Relaxed crystal structures

MgCN2 (Pnnm), relaxed in r2SCAN:
{"group": "Pnnm", "cell": {"a": 4.717, "b": 5.467, "c": 3.246}, "sites": [["Mg", "2a", 0, 0, 0], ["C", "2c", 0, 0.5, 0], ["N", "4g", 0.2153, 0.3748, 0]]}

MgCN2 (Pnma), relaxed in r2SCAN:
{"group": "Pnma", "cell": {"a": 10.818, "b": 3.261, "c": 4.79}, "sites": [["Mg", "4c", 0.1282, 0.25, 0.9263], ["C", "4c", 0.1211, 0.75, 0.424], ["N", "4c", 0.1834, 0.75, 0.6381], ["N", "4c", 0.0651, 0.75, 0.2028]]}

MgCN2 (C2/m), relaxed in r2SCAN:
{"group": "C2/m", "cell": {"a": 27.066, "b": 3.264, "c": 4.813, "beta": 93.31}, "sites": [["Mg", "2a", 0, 0, 0], ["Mg", "4i", 0.601, 0, 0.8756], ["Mg", "4i", 0.1989, 0, 0.4082], ["C", "2d", 0, 0.5, 0.5], ["C", "4i", 0.0987, 0, 0.3734], ["C", "4i", 0.7015, 0, 0.9067], ["N", "4i", 0.5227, 0, 0.7272], ["N", "4i", 0.1231, 0, 0.596], ["N", "4i", 0.0768, 0, 0.1443], ["N", "4i", 0.6769, 0, 0.1129], ["N", "4i", 0.7237, 0, 0.6927]]}
